Relaxed point defects in AgAlO2 (R-3m)

Each is one defect in a periodic cell, named by the atoms that it adds and removes. Nearby atoms may have rearranged, and its site needn't be the most stable one. Unless it was free, the lattice is the bulk crystal's, which may come from another functional.

One O vacancy (Ag18Al18O35, charge +2), loosely relaxed in r2SCAN:
71
Lattice="-2.8799 -6.6509 6.13 -7.1998 -0.8314 -6.13 0 -8.3136 -6.13" pbc="T T T"
Ag -7.195 -9.142 -12.23
Al -7.194 -7.3 -9.056
Al -5.593 -10.076 -9.049
O -5.848 -8.37 -8.352
O -7.197 -10.709 -8.348
O -2.911 -8.324 -8.258
O -7.194 -5.735 -8.185
Ag -7.202 -10.802 -6.157
Ag -8.628 -8.319 -6.167
Ag -5.764 -8.317 -6.161
Ag -4.32 -5.822 -6.153
Ag -8.653 -13.308 -6.136
Ag -4.304 -10.827 -6.083
Ag -2.872 -8.328 -6.143
Ag -7.194 -5.791 -6.093
Ag -5.753 -3.292 -6.13
O -8.682 -13.321 -4.024
O -5.778 -13.311 -4.043
O -7.205 -10.808 -4.033
O -4.33 -10.812 -4.001
O -1.444 -10.767 -4.011
O -2.846 -8.352 -4.022
O -8.629 -8.306 -4.049
O -5.756 -8.308 -4.034
O -7.196 -5.802 -4.019
O -4.302 -5.83 -4.044
O -1.39 -5.841 -4.025
O -5.744 -3.288 -4.015
O -2.869 -3.331 -4.021
Al -7.206 -14.139 -3.109
Al -2.917 -11.675 -3.06
Al -8.625 -11.591 -3.064
Al -5.78 -11.648 -3.067
Al -4.368 -9.156 -3.064
Al -7.205 -9.13 -3.077
Al -2.867 -6.667 -3.111
Al -8.645 -6.647 -3.08
Al -5.755 -6.649 -3.073
Al -7.195 -4.154 -3.093
Al -4.279 -4.196 -3.073
Al -1.438 -4.117 -3.058
Al -2.838 -1.666 -3.072
Al -1.603 -9.246 -2.919
O -1.344 -7.541 -2.228
O -7.232 -12.494 -2.128
O -4.348 -12.497 -2.11
O -5.788 -9.98 -2.11
O -8.635 -9.947 -2.106
O -7.197 -7.464 -2.116
O -4.293 -7.488 -2.132
O -8.64 -4.958 -2.117
O -5.747 -4.964 -2.131
O -2.837 -5.026 -2.13
O -4.236 -2.546 -2.054
O -1.424 -2.471 -2.099
O -2.959 -10.023 -2.048
Ag -4.313 -12.498 -0.005
Ag -5.765 -9.982 -0.005
Ag -2.903 -9.987 0.047
Ag -7.207 -7.479 -0.008
Ag -4.319 -7.484 -0.022
Ag -5.758 -4.988 -0.02
Ag -2.868 -4.995 -0.018
Ag -1.428 -2.467 0.007
O -2.875 -9.969 2.126
O -7.234 -7.517 2.111
O -4.33 -7.486 2.084
O -2.881 -4.971 2.087
Al -4.325 -5.827 3.041
Al -2.868 -8.285 3.056
O -2.884 -6.634 3.974

One O vacancy (Ag18Al18O35, charge +1, atomic moments summing to 0.6 μB), loosely relaxed in r2SCAN:
71
Lattice="-2.8799 -6.6509 6.13 -7.1998 -0.8314 -6.13 0 -8.3136 -6.13" pbc="T T T"
Ag -7.195 -9.14 -12.072
Al -5.624 -10.058 -9.114
Al -7.195 -7.332 -9.119
O -7.198 -10.719 -8.358
O -5.839 -8.364 -8.361
O -2.906 -8.32 -8.253
O -7.195 -5.761 -8.204
Ag -7.202 -10.804 -6.171
Ag -5.762 -8.319 -6.173
Ag -8.651 -13.315 -6.139
Ag -4.307 -10.819 -6.098
Ag -2.867 -8.319 -6.141
Ag -7.195 -5.8 -6.106
Ag -4.32 -5.821 -6.148
Ag -5.757 -3.297 -6.135
O -8.66 -13.293 -4.022
O -5.766 -13.309 -4.036
O -7.199 -10.808 -4.038
O -4.327 -10.81 -4.01
O -1.457 -10.795 -4.013
O -8.635 -8.307 -4.039
O -5.759 -8.309 -4.037
O -2.878 -8.341 -4.02
O -7.199 -5.812 -4.022
O -4.31 -5.829 -4.037
O -1.413 -5.812 -4.02
O -5.737 -3.319 -4.015
O -2.874 -3.329 -4.02
Al -7.199 -14.136 -3.106
Al -2.908 -11.669 -3.063
Al -8.625 -11.599 -3.069
Al -5.772 -11.646 -3.071
Al -4.36 -9.152 -3.066
Al -7.203 -9.134 -3.082
Al -8.651 -6.654 -3.058
Al -5.759 -6.652 -3.073
Al -2.873 -6.66 -3.104
Al -7.199 -4.16 -3.096
Al -4.29 -4.19 -3.068
Al -1.44 -4.122 -3.061
Al -2.844 -1.664 -3.069
Al -1.574 -9.226 -2.984
O -1.355 -7.534 -2.233
O -7.219 -12.487 -2.124
O -4.341 -12.484 -2.113
O -8.63 -9.958 -2.113
O -5.78 -9.979 -2.113
O -2.935 -10.007 -2.069
O -7.193 -7.473 -2.12
O -4.301 -7.485 -2.123
O -8.636 -4.965 -2.117
O -5.754 -4.974 -2.122
O -2.852 -5.016 -2.118
O -4.263 -2.531 -2.072
O -1.431 -2.481 -2.104
Ag -4.313 -12.493 -0.006
Ag -5.764 -9.981 -0.005
Ag -2.894 -9.985 0.035
Ag -7.212 -7.484 -0.01
Ag -4.32 -7.482 -0.01
Ag -1.43 -7.488 -0.04
Ag -5.761 -4.991 -0.013
Ag -2.87 -4.993 -0.005
Ag -1.428 -2.466 0.002
O -2.875 -9.965 2.123
O -7.203 -7.51 2.111
O -4.321 -7.482 2.098
O -2.881 -4.983 2.1
Al -2.87 -8.284 3.076
Al -4.315 -5.83 3.07
O -2.88 -6.641 4.021

One Ag vacancy (Ag17Al18O36, charge -1), relaxed in r2SCAN:
71
Lattice="-2.8799 -6.6509 6.13 -7.1998 -0.8314 -6.13 0 -8.3136 -6.13" pbc="T T T"
O -7.196 -9.145 -10.128
Al -5.787 -9.962 -9.231
Al -7.194 -7.515 -9.23
O -7.197 -5.828 -8.25
O -7.197 -10.829 -8.232
O -5.739 -8.303 -8.233
O -2.872 -8.32 -8.24
Ag -8.672 -13.368 -6.13
Ag -7.199 -10.828 -6.13
Ag -4.305 -10.8 -6.144
Ag -8.635 -8.316 -6.135
Ag -5.739 -8.312 -6.131
Ag -2.802 -8.312 -6.135
Ag -7.194 -5.809 -6.132
Ag -4.308 -5.815 -6.133
Ag -5.79 -3.27 -6.135
O -8.628 -13.302 -4.024
O -5.742 -13.308 -4.012
O -7.189 -10.815 -4.02
O -4.312 -10.807 -4.026
O -1.43 -10.81 -4.029
O -8.617 -8.329 -4.036
O -5.753 -8.318 -4.021
O -2.877 -8.308 -4.029
O -7.206 -5.83 -4.014
O -4.322 -5.821 -4.02
O -1.44 -5.818 -4.027
O -5.763 -3.336 -4.029
O -2.88 -3.33 -4.025
Al -7.187 -14.136 -3.064
Al -8.64 -11.641 -3.068
Al -5.747 -11.647 -3.067
Al -2.868 -11.637 -3.073
Al -7.197 -9.15 -3.069
Al -4.307 -9.145 -3.072
Al -1.406 -9.129 -3.101
Al -5.766 -6.655 -3.066
Al -2.877 -6.649 -3.068
Al -7.202 -4.164 -3.065
Al -4.324 -4.152 -3.071
Al -1.432 -4.155 -3.07
Al -2.882 -1.664 -3.073
Al -8.667 -6.672 -3.038
O -7.193 -12.47 -2.114
O -4.309 -12.466 -2.109
O -8.632 -9.981 -2.109
O -5.751 -9.978 -2.118
O -2.868 -9.971 -2.124
O -7.196 -7.491 -2.108
O -4.32 -7.482 -2.117
O -1.455 -7.471 -2.104
O -8.64 -4.991 -2.108
O -5.758 -4.994 -2.111
O -2.881 -4.984 -2.119
O -4.328 -2.491 -2.125
O -1.443 -2.497 -2.111
Ag -4.282 -12.53 -0.003
Ag -5.764 -9.985 -0.007
Ag -2.876 -9.991 -0.007
Ag -7.269 -7.487 -0.002
Ag -4.333 -7.487 -0.008
Ag -5.765 -5 0.006
Ag -2.871 -4.973 -0.008
Ag -1.399 -2.431 -0.005
O -2.874 -9.969 2.111
O -7.198 -7.481 2.104
O -4.332 -7.497 2.093
O -2.875 -4.971 2.093
Al -2.877 -8.283 3.091
Al -4.283 -5.839 3.092
O -2.876 -6.655 3.994

One interstitial O atom (Ag18Al18O37, charge -2), loosely relaxed in r2SCAN:
73
Lattice="-2.8799 -6.6509 6.13 -7.1998 -0.8314 -6.13 0 -8.3136 -6.13" pbc="T T T"
O -7.188 -9.15 -10.132
Al -5.755 -9.971 -9.157
Al -7.207 -7.487 -9.193
O -7.213 -5.825 -8.268
O -7.225 -10.782 -8.203
O -5.795 -8.299 -8.196
O -2.854 -8.298 -8.181
Ag -7.272 -5.939 -6.166
Ag -8.666 -13.214 -6.138
Ag -7.184 -10.771 -6.122
Ag -4.329 -10.772 -6.108
Ag -5.752 -8.297 -6.119
Ag -2.871 -8.293 -6.099
Ag -4.312 -5.774 -6.123
Ag -6.127 -3.579 -6.033
O -7.19 -11.019 -4.11
O -8.806 -8.215 -4.119
O -5.586 -8.212 -4.1
O -7.193 -5.769 -4.062
O -8.659 -13.342 -4.014
O -5.736 -13.339 -3.992
O -4.278 -10.826 -4.048
O -1.428 -10.793 -4.014
O -2.839 -8.305 -4.013
O -4.294 -5.777 -4.001
O -1.452 -5.835 -4.01
O -5.768 -3.312 -3.894
O -2.88 -3.33 -3.892
O -4.32 -0.811 -3.885
Al -8.632 -11.639 -3.148
Al -5.767 -11.642 -3.122
Al -2.872 -11.632 -3.063
Al -4.328 -9.133 -3.127
Al -1.432 -9.14 -3.062
Al -8.633 -6.661 -3.139
Al -5.752 -6.656 -3.128
Al -7.199 -14.134 -3.015
Al -2.886 -6.65 -3.048
Al -1.449 -4.153 -3.042
Al -7.188 -4.148 -3.036
Al -4.323 -4.144 -3.026
Al -2.884 -1.662 -3.021
O -8.731 -10.037 -2.221
O -5.666 -10.031 -2.191
O -7.197 -7.373 -2.192
O -7.204 -12.473 -2.106
O -4.305 -12.471 -2.114
O -2.871 -9.967 -2.136
Al -7.205 -9.147 -2.065
O -4.315 -7.488 -2.108
O -1.44 -7.484 -2.107
O -8.639 -4.972 -2.126
O -5.754 -5.005 -2.086
O -2.876 -5.015 -2.064
O -1.421 -2.479 -2.09
O -4.322 -2.485 -2.036
O -7.229 -9.154 -0.324
Ag -4.258 -12.584 -0.002
Ag -2.791 -9.956 -0.042
Ag -9.996 -7.541 0.001
Ag -4.369 -7.502 0.006
Ag -1.466 -7.501 -0.015
Ag -2.9 -5.017 0.025
Ag -5.707 -4.88 0.021
Ag -1.555 -2.493 0.007
Ag -5.418 -10.19 0.111
Ag -7.17 -7.077 0.113
O -2.927 -10.004 2.056
O -4.364 -7.483 2.13
O -2.89 -4.959 2.115
Al -2.871 -8.307 2.99
Al -4.307 -5.826 3.09
O -2.863 -6.646 4.016

One interstitial O atom (Ag18Al18O37, charge -1, atomic moments summing to 0.9 μB), loosely relaxed in r2SCAN:
73
Lattice="-2.8799 -6.6509 6.13 -7.1998 -0.8314 -6.13 0 -8.3136 -6.13" pbc="T T T"
O -7.192 -9.149 -10.115
Al -5.753 -9.971 -9.168
Al -7.207 -7.499 -9.169
O -7.202 -10.798 -8.195
O -5.766 -8.31 -8.191
O -2.857 -8.31 -8.208
O -7.223 -5.852 -8.247
Ag -8.67 -13.228 -6.125
Ag -7.196 -10.776 -6.072
Ag -4.314 -10.774 -6.131
Ag -8.64 -8.352 -6.053
Ag -5.756 -8.316 -6.072
Ag -2.858 -8.301 -6.107
Ag -7.256 -5.919 -6.147
Ag -4.308 -5.823 -6.121
Ag -6.028 -3.561 -6.085
Ag -7.14 -0.862 -6.107
O -4.278 -10.828 -4.053
O -7.195 -5.771 -4.056
O -8.643 -13.327 -4.007
O -5.745 -13.311 -4.004
O -7.202 -10.845 -3.98
O -1.424 -10.793 -4.012
O -5.731 -8.291 -3.981
O -2.864 -8.311 -4.004
O -4.304 -5.806 -4.009
O -1.447 -5.849 -4.001
O -5.764 -3.313 -3.967
O -2.874 -3.336 -3.951
O -8.628 -8.324 -3.932
Al -8.649 -11.666 -3.095
Al -5.75 -11.64 -3.078
Al -2.869 -11.635 -3.068
Al -4.319 -9.148 -3.081
Al -8.625 -6.636 -3.07
Al -5.743 -6.629 -3.091
Al -1.45 -4.169 -3.054
Al -4.316 -4.145 -3.05
Al -7.192 -14.139 -3.022
Al -1.432 -9.143 -3.038
Al -2.877 -6.658 -3.037
Al -7.186 -4.14 -3.044
Al -2.879 -1.665 -3.045
Al -7.227 -9.131 -2.631
O -7.197 -12.489 -2.095
O -4.297 -12.48 -2.117
O -8.785 -10.105 -2.135
O -5.65 -10.041 -2.143
O -2.864 -9.975 -2.121
O -4.307 -7.478 -2.095
O -1.443 -7.492 -2.067
O -7.165 -7.293 -2.136
O -8.639 -4.959 -2.112
O -5.739 -4.965 -2.099
O -2.882 -5.004 -2.081
O -4.32 -2.483 -2.081
O -1.452 -2.495 -2.091
O -7.369 -9.045 -0.623
Ag -4.294 -12.524 0.005
Ag -2.865 -9.972 -0.02
Ag -4.328 -7.494 0.01
Ag -2.884 -5.012 0.014
Ag -5.704 -4.88 0.012
Ag -1.514 -2.495 0.013
Ag -5.582 -10.102 0.058
Ag -7.136 -7.124 0.052
O -2.918 -10.008 2.077
O -4.318 -7.485 2.126
O -2.864 -4.996 2.114
O -7.191 -7.461 2.177
Al -2.888 -8.332 3.063
Al -4.303 -5.824 3.089
O -2.872 -6.649 4.038

One interstitial Ag atom (Ag19Al18O36, charge +1), loosely relaxed in r2SCAN:
73
Lattice="-2.8799 -6.6509 6.13 -7.1998 -0.8314 -6.13 0 -8.3136 -6.13" pbc="T T T"
O -7.177 -9.156 -10.116
Al -7.2 -7.484 -9.17
Al -5.773 -9.961 -9.096
O -7.211 -10.804 -8.19
O -5.769 -8.292 -8.189
O -2.859 -8.297 -8.179
O -7.207 -5.823 -8.21
Ag -6.277 -3.776 -6.283
Ag -8.744 -13.124 -6.084
Ag -7.17 -10.76 -6.1
Ag -4.317 -10.705 -6.083
Ag -5.739 -8.309 -6.102
Ag -2.876 -8.297 -6.083
Ag -7.324 -6.08 -6.098
Ag -4.318 -5.802 -6.094
Ag -7.073 -0.933 -6.102
O -8.638 -13.297 -3.985
O -5.743 -13.294 -3.97
O -7.184 -10.823 -4.014
O -4.296 -10.82 -3.991
O -1.439 -10.808 -3.98
O -8.649 -8.322 -4.04
O -5.739 -8.326 -4.019
O -2.877 -8.319 -3.988
O -7.199 -5.81 -4.006
O -4.319 -5.819 -3.986
O -1.441 -5.836 -3.993
O -2.874 -3.34 -3.973
O -5.776 -3.346 -3.943
Al -8.636 -11.64 -3.059
Al -7.194 -9.157 -3.062
Al -8.639 -6.665 -3.065
Al -5.756 -6.664 -3.07
Al -7.192 -14.115 -3.012
Al -5.748 -11.64 -3.036
Al -2.872 -11.644 -3.027
Al -4.315 -9.152 -3.043
Al -1.437 -9.147 -3.041
Al -2.881 -6.661 -3.031
Al -7.204 -4.163 -3.021
Al -4.322 -4.18 -2.992
Al -1.44 -4.167 -3.029
Al -2.86 -1.648 -2.985
O -8.637 -9.981 -2.155
O -7.2 -7.501 -2.169
O -7.199 -12.456 -2.075
O -4.302 -12.476 -2.065
O -5.75 -9.985 -2.118
O -2.873 -9.975 -2.073
O -4.329 -7.492 -2.083
O -1.439 -7.49 -2.089
O -8.635 -4.993 -2.072
O -5.764 -5.004 -2.051
O -2.877 -5.004 -2.067
O -4.315 -2.492 -2.059
O -1.432 -2.499 -2.065
Ag -7.087 -6.745 -0.205
Ag -5.343 -10.297 -0.064
Ag -4.246 -12.666 0.038
Ag -2.77 -9.911 0.026
Ag -4.382 -7.501 0.031
Ag -1.492 -7.533 0.002
Ag -2.878 -5.017 0.038
Ag -5.59 -4.726 0.068
Ag -1.62 -2.479 0.05
Ag -7.341 -8.996 0.66
O -2.896 -9.99 2.12
O -4.329 -7.486 2.145
O -2.874 -4.994 2.142
O -7.186 -7.44 2.204
Al -2.875 -8.317 3.066
Al -4.306 -5.821 3.107
O -2.859 -6.667 4.044

One interstitial Al atom (Ag18Al19O36, charge +3), loosely relaxed in r2SCAN:
73
Lattice="-2.8799 -6.6509 6.13 -7.1998 -0.8314 -6.13 0 -8.3136 -6.13" pbc="T T T"
O -7.213 -9.15 -10.182
Al -5.807 -9.975 -9.233
Al -7.2 -7.484 -9.235
O -5.722 -8.334 -8.302
O -7.191 -5.825 -8.268
O -7.189 -10.803 -8.246
O -2.884 -8.28 -8.206
Ag -8.661 -13.275 -6.153
Ag -7.239 -10.815 -6.154
Ag -8.6 -8.303 -6.171
Ag -5.755 -8.334 -6.194
Ag -7.177 -5.845 -6.171
Ag -4.351 -5.82 -6.174
Ag -5.722 -3.319 -6.16
Ag -4.442 -10.879 -6.037
Ag -2.894 -8.194 -6.043
O -8.648 -13.292 -4.056
O -7.204 -10.823 -4.064
O -8.651 -8.315 -4.078
O -5.746 -8.321 -4.101
O -7.202 -5.79 -4.076
O -4.31 -5.81 -4.077
O -1.44 -5.817 -4.054
O -2.876 -3.355 -4.116
O -5.757 -13.341 -4.039
O -4.304 -10.822 -4.001
O -1.441 -10.801 -3.971
O -2.867 -8.326 -4.007
O -5.731 -3.301 -4.036
Al -7.196 -9.146 -3.15
Al -5.766 -6.65 -3.155
Al -7.225 -14.094 -3.107
Al -8.64 -11.633 -3.089
Al -5.766 -11.642 -3.09
Al -4.319 -9.144 -3.097
Al -8.639 -6.642 -3.137
Al -2.873 -6.643 -3.104
Al -7.201 -4.163 -3.055
Al -4.346 -4.191 -3.1
Al -1.412 -4.19 -3.087
Al -2.875 -11.637 -3.039
Al -1.443 -9.14 -3.042
O -5.772 -9.96 -2.186
O -7.198 -7.485 -2.222
O -4.335 -7.465 -2.194
O -2.883 -4.942 -2.157
O -7.199 -12.468 -2.14
O -4.33 -12.477 -2.117
O -8.627 -9.968 -2.141
O -2.893 -9.966 -2.093
O -1.435 -7.462 -2.129
O -8.639 -5.015 -2.117
O -5.76 -4.999 -2.143
O -4.359 -2.516 -2.073
O -1.394 -2.518 -2.049
Al -2.877 -1.673 -1.727
Ag -7.321 -7.423 -0.185
Ag -4.193 -7.405 -0.158
Ag -5.748 -10.097 -0.15
Ag -2.918 -14.965 -0.034
Ag -4.29 -12.464 -0.021
Ag -2.883 -9.954 -0.002
Ag -5.785 -5.025 -0.032
Ag -2.854 -4.947 -0.033
Ag -1.322 -2.55 0.122
Al -5.761 -8.3 1.661
O -7.244 -7.455 1.988
O -4.281 -7.456 2.008
O -2.915 -9.953 2.105
O -2.88 -4.974 2.079
Al -2.834 -8.312 3.039
Al -4.297 -5.781 3.035
O -2.912 -6.671 3.972

One interstitial Al atom (Ag18Al19O36, charge +2, atomic moments summing to 0.7 μB), relaxed in r2SCAN:
73
Lattice="-2.8799 -6.6509 6.13 -7.1998 -0.8314 -6.13 0 -8.3136 -6.13" pbc="T T T"
O -7.214 -9.15 -10.173
Al -5.796 -9.973 -9.232
Al -7.197 -7.484 -9.231
O -5.728 -8.326 -8.3
O -7.192 -5.824 -8.269
O -7.182 -10.8 -8.238
O -2.886 -8.273 -8.233
Ag -7.23 -10.816 -6.155
Ag -8.607 -8.303 -6.169
Ag -5.751 -8.331 -6.201
Ag -7.181 -5.835 -6.175
Ag -4.344 -5.818 -6.18
Ag -5.731 -3.318 -6.165
Ag -8.658 -13.283 -6.149
Ag -4.421 -10.875 -6.031
Ag -2.887 -8.209 -6.032
O -8.648 -13.293 -4.056
O -7.21 -10.824 -4.072
O -8.657 -8.318 -4.086
O -5.745 -8.321 -4.115
O -7.206 -5.785 -4.083
O -4.31 -5.805 -4.084
O -2.874 -3.362 -4.09
O -5.754 -13.329 -4.043
O -4.3 -10.824 -3.982
O -2.862 -8.325 -3.984
O -1.44 -5.821 -4.048
O -5.74 -3.303 -4.041
O -1.44 -10.803 -3.942
Al -7.198 -9.145 -3.161
Al -5.765 -6.649 -3.166
Al -7.22 -14.101 -3.11
Al -8.641 -11.634 -3.094
Al -5.764 -11.641 -3.095
Al -4.32 -9.143 -3.097
Al -8.641 -6.646 -3.137
Al -2.876 -6.645 -3.101
Al -7.2 -4.159 -3.056
Al -4.34 -4.182 -3.104
Al -1.421 -4.185 -3.084
Al -2.875 -11.638 -3.028
Al -1.441 -9.142 -3.032
O -7.2 -7.483 -2.251
O -8.626 -9.968 -2.15
O -5.777 -9.961 -2.21
O -4.338 -7.463 -2.213
O -5.759 -4.999 -2.153
O -2.886 -4.958 -2.151
O -7.199 -12.465 -2.146
O -4.331 -12.482 -2.111
O -2.894 -9.966 -2.079
O -1.429 -7.461 -2.122
O -8.635 -5.021 -2.111
O -4.359 -2.515 -2.099
O -1.392 -2.521 -2.071
Al -2.876 -1.669 -1.718
Ag -5.754 -10.076 -0.162
Ag -7.303 -7.432 -0.198
Ag -4.215 -7.412 -0.163
Ag -4.298 -12.466 -0.015
Ag -2.888 -9.956 0.006
Ag -5.778 -5.019 -0.038
Ag -2.86 -4.954 -0.026
Ag -1.337 -2.54 0.133
Al -5.764 -8.305 1.652
O -7.248 -7.452 2.007
O -4.281 -7.458 2.036
O -2.911 -9.96 2.107
O -2.88 -4.974 2.088
Al -2.844 -8.311 3.039
Al -4.3 -5.791 3.039
O -2.9 -6.669 3.98
Ag -2.91 -6.653 6.102

O in place of one Ag atom (Ag17Al18O37, charge -1), loosely relaxed in r2SCAN:
72
Lattice="-2.8799 -6.6509 6.13 -7.1998 -0.8314 -6.13 0 -8.3136 -6.13" pbc="T T T"
O -7.203 -9.145 -10.1
Al -5.791 -9.957 -9.22
Al -7.204 -7.518 -9.22
O -2.872 -8.305 -8.254
O -7.204 -5.823 -8.252
O -7.204 -10.832 -8.222
O -5.742 -8.3 -8.22
Ag -8.7 -13.404 -6.129
Ag -7.216 -10.834 -6.126
Ag -4.303 -10.792 -6.14
Ag -5.73 -8.309 -6.125
Ag -2.772 -8.308 -6.128
Ag -7.19 -5.793 -6.145
Ag -4.306 -5.806 -6.131
Ag -5.812 -3.234 -6.13
O -8.637 -13.303 -4.014
O -5.768 -13.293 -4.03
O -7.203 -10.802 -4.02
O -4.319 -10.808 -4.026
O -1.441 -10.813 -4.017
O -8.663 -8.303 -4.008
O -5.766 -8.315 -4.019
O -2.886 -8.309 -4.013
O -7.193 -5.818 -4.033
O -4.322 -5.82 -4.017
O -1.449 -5.821 -4.014
O -5.763 -3.328 -4.015
O -2.883 -3.321 -4.022
Al -7.207 -14.136 -3.061
Al -8.641 -11.651 -3.069
Al -5.761 -11.631 -3.068
Al -2.875 -11.637 -3.067
Al -7.205 -9.144 -3.061
Al -4.313 -9.143 -3.07
Al -1.413 -9.126 -3.091
Al -5.757 -6.652 -3.067
Al -2.882 -6.651 -3.061
Al -8.61 -6.631 -3.08
Al -7.202 -4.15 -3.064
Al -1.448 -4.167 -3.07
Al -4.329 -4.149 -3.07
Al -2.887 -1.658 -3.064
O -7.194 -12.464 -2.116
O -4.322 -12.469 -2.126
O -8.649 -9.979 -2.125
O -5.761 -9.972 -2.117
O -2.877 -9.976 -2.121
O -7.206 -7.48 -2.125
O -4.33 -7.482 -2.111
O -1.465 -7.468 -2.086
O -8.642 -4.999 -2.123
O -5.765 -4.994 -2.116
O -2.891 -4.98 -2.112
O -4.327 -2.488 -2.118
O -1.44 -2.495 -2.126
Ag -4.275 -12.564 -0.001
Ag -5.775 -9.988 -0.003
Ag -2.89 -10.009 -0.016
Ag -7.309 -7.487 0
Ag -4.35 -7.483 0.002
Ag -1.448 -7.48 0.009
Ag -5.788 -4.998 -0.009
Ag -2.872 -4.963 -0.001
Ag -1.385 -2.399 -0.003
O -2.883 -9.989 2.095
O -7.196 -7.479 2.114
O -4.301 -7.471 2.119
O -2.881 -5.011 2.118
Al -2.886 -8.355 3.049
Al -4.353 -5.799 3.05
O -2.882 -6.653 4.019
O -2.885 -6.65 5.526

O in place of one Ag atom (Ag17Al18O37, charge -3), relaxed in r2SCAN:
72
Lattice="-2.8799 -6.6509 6.13 -7.1998 -0.8314 -6.13 0 -8.3136 -6.13" pbc="T T T"
O -7.199 -9.141 -9.934
Al -5.78 -9.962 -9.17
Al -7.196 -7.498 -9.171
O -2.862 -8.316 -8.27
O -7.201 -10.854 -8.177
O -5.718 -8.283 -8.172
O -7.205 -5.807 -8.237
O -10.063 -15.762 -6.132
Ag -8.753 -13.492 -6.124
Ag -7.219 -10.876 -6.098
Ag -4.28 -10.779 -6.131
Ag -5.692 -8.302 -6.099
Ag -2.68 -8.304 -6.128
Ag -7.187 -5.762 -6.132
Ag -4.292 -5.799 -6.127
Ag -5.845 -3.165 -6.134
O -8.589 -8.351 -4.077
O -8.635 -13.302 -3.978
O -5.759 -13.3 -4.017
O -7.184 -10.819 -4.007
O -4.313 -10.79 -4.014
O -1.431 -10.787 -3.995
O -5.747 -8.319 -4.011
O -2.876 -8.302 -3.987
O -7.2 -5.822 -4.029
O -4.327 -5.822 -4.011
O -1.441 -5.817 -3.991
O -5.773 -3.326 -3.989
O -2.899 -3.334 -4.022
Al -8.635 -11.643 -3.06
Al -5.742 -11.643 -3.063
Al -2.867 -11.635 -3.081
Al -7.198 -9.152 -3.071
Al -4.307 -9.14 -3.066
Al -8.66 -6.665 -3.09
Al -5.773 -6.655 -3.069
Al -2.883 -6.643 -3.062
Al -7.213 -4.159 -3.054
Al -4.338 -4.152 -3.071
Al -1.448 -4.152 -3.073
Al -2.892 -1.658 -3.084
Al -7.192 -14.138 -3.049
Al -1.42 -9.13 -3.044
O -1.446 -2.492 -2.154
O -7.181 -12.462 -2.112
O -4.307 -12.468 -2.148
O -8.641 -9.978 -2.142
O -5.753 -9.973 -2.124
O -2.88 -9.973 -2.107
O -7.204 -7.492 -2.148
O -4.334 -7.476 -2.124
O -1.493 -7.445 -2.057
O -8.649 -5.006 -2.145
O -5.768 -5.004 -2.121
O -2.898 -4.975 -2.125
O -4.324 -2.497 -2.115
Ag -4.234 -12.634 0
Ag -5.787 -9.999 -0.007
Ag -2.895 -10.035 -0.002
Ag -7.404 -7.497 -0.007
Ag -4.393 -7.496 -0.035
Ag -1.442 -7.483 -0.002
Ag -5.806 -5.019 -0.002
Ag -2.865 -4.923 -0.035
Ag -1.333 -2.302 -0.011
O -4.364 -7.512 2.041
O -2.879 -4.941 2.043
O -2.878 -9.988 2.104
O -7.219 -7.48 2.137
Al -2.884 -8.298 3.036
Al -4.3 -5.832 3.037
O -2.882 -6.656 3.799

O in place of one Al atom (Ag18Al17O37, charge +1), loosely relaxed in r2SCAN:
72
Lattice="-2.8799 -6.6509 6.13 -7.1998 -0.8314 -6.13 0 -8.3136 -6.13" pbc="T T T"
O -7.196 -9.149 -10.159
Al -5.759 -9.98 -9.195
Al -7.197 -7.487 -9.202
O -7.201 -10.806 -8.241
O -5.761 -8.314 -8.243
O -2.876 -8.315 -8.24
O -7.195 -5.816 -8.237
Ag -8.638 -13.305 -6.133
Ag -7.197 -10.811 -6.139
Ag -4.32 -10.805 -6.125
Ag -5.743 -8.305 -6.142
Ag -2.876 -8.312 -6.132
Ag -7.199 -5.83 -6.129
Ag -4.312 -5.813 -6.132
Ag -5.774 -3.34 -6.12
O -7.199 -10.887 -4.065
O -8.703 -8.281 -4.07
O -5.686 -8.272 -4.072
O -8.634 -13.307 -4.027
O -5.761 -13.306 -4.025
O -4.331 -10.804 -4.015
O -1.441 -10.812 -4.022
O -2.874 -8.312 -4.026
O -7.201 -5.831 -4.021
O -4.311 -5.817 -4.025
O -1.432 -5.818 -4.022
O -5.755 -3.33 -4.017
O -2.875 -3.325 -4.016
Al -7.197 -14.137 -3.065
Al -8.638 -11.651 -3.073
Al -5.759 -11.647 -3.066
Al -2.882 -11.639 -3.066
Al -4.319 -9.141 -3.075
Al -1.438 -9.147 -3.071
Al -5.755 -6.653 -3.076
Al -2.877 -6.651 -3.068
Al -8.644 -6.648 -3.073
Al -7.199 -4.16 -3.066
Al -4.317 -4.159 -3.059
Al -1.436 -4.158 -3.063
Al -2.881 -1.665 -3.061
O -7.215 -9.158 -3.042
O -7.199 -12.465 -2.111
O -4.321 -12.472 -2.105
O -8.678 -10.002 -2.072
O -5.713 -10.005 -2.066
O -2.885 -9.979 -2.108
O -4.326 -7.486 -2.115
O -1.436 -7.485 -2.115
O -7.202 -7.422 -2.07
O -8.638 -4.991 -2.108
O -5.764 -4.995 -2.107
O -2.877 -4.99 -2.106
O -4.319 -2.496 -2.103
O -1.43 -2.496 -2.107
Ag -4.314 -12.472 0.002
Ag -5.739 -9.983 0.012
Ag -2.873 -9.978 0.001
Ag -10.078 -7.487 -0.007
Ag -7.201 -7.477 0.008
Ag -4.323 -7.482 -0.006
Ag -1.456 -7.477 -0.013
Ag -5.758 -4.988 -0.001
Ag -2.882 -4.987 0
Ag -1.44 -2.499 -0.001
O -2.866 -9.971 2.114
O -7.198 -7.49 2.109
O -4.321 -7.481 2.103
O -2.882 -4.985 2.104
Al -2.884 -8.309 3.055
Al -4.318 -5.82 3.065
O -2.87 -6.656 4.015
